Relaxed surfaces of CaIn2S4 (R-3m)

Miller indices refer to the conventional cell with roughly a = 4.0 Å, c = 37.6 Å. A slab's termination, or an adsorbate's site, needn't be the most stable one. Unless it was free, the lattice is the bulk crystal's, which may come from another functional.

A (0001) slab (CaIn2S4), relaxed in r2SCAN+rVV10:
7
Lattice="4.0153 0 0 -2.0077 3.4774 0 0 0 24.8582" pbc="T T F"
S 0 0 7.496
In 2.008 1.159 8.55
S 2.008 1.159 10.918
Ca 0 0 12.429
S 0 2.318 13.94
In 0 2.318 16.309
S 0 0 17.362
